Relaxed structures from a DFT study of a free-standing (010) film of 6 cation layers cut from polar orthorhombic (Pca21) HfO2; polar axis c, with 1 × (3 O replaced by 2 N) on each face per 26 Å² cell

They can include metastable forms, forms that only their symmetry keeps from distorting, and reference structures, such as a clean host or a free molecule. Many lattices were held, and may come from another functional. Learned potentials proposed many of the starting structures, and made any amorphous part.

A film (12 Hf, 4 N and 18 O atoms), relaxed in r2SCAN+rVV10:
34
Lattice="5.0381 0 0 0 5.2247 0 0 0 28.6" pbc="T T F"
O 5.012 1.167 7.016
O 2.505 3.752 7.79
Hf 1.155 0.01 8.154
Hf 3.891 2.316 8.198
N 0.012 3.793 9.112
N 2.53 1.115 9.277
O 0.037 1.223 9.628
Hf 1.244 2.659 10.454
Hf 3.85 5.068 10.476
O 3.08 3.273 11.259
O 0.59 4.486 11.509
O 3.075 0.697 12.18
O 0.548 1.924 12.186
Hf 3.746 2.443 13.107
Hf 1.23 0.158 13.162
O 4.984 3.852 14.119
O 2.501 3.976 14.056
O 4.985 1.24 14.481
O 2.501 1.363 14.544
Hf 1.23 2.771 15.438
Hf 3.747 5.056 15.493
O 3.076 3.31 16.42
O 0.549 4.537 16.414
O 0.592 1.874 17.091
O 3.082 0.661 17.341
Hf 1.246 0.047 18.146
Hf 3.852 2.456 18.124
O 0.04 3.836 18.972
N 2.532 3.728 19.323
N 0.015 1.181 19.488
Hf 1.159 2.623 20.446
Hf 3.894 4.929 20.402
O 2.509 1.142 20.81
O 5.017 3.782 21.584
